Relaxed crystal structures

SmRuC2 (Cmcm), relaxed in r2SCAN:
{"group": "Cmcm", "cell": {"a": 4.369, "b": 9.438, "c": 5.219}, "sites": [["Sm", "4c", 0, 0.3171, 0.25], ["Ru", "4a", 0, 0, 0], ["C", "8g", 0.1566, 0.5835, 0.25]]}
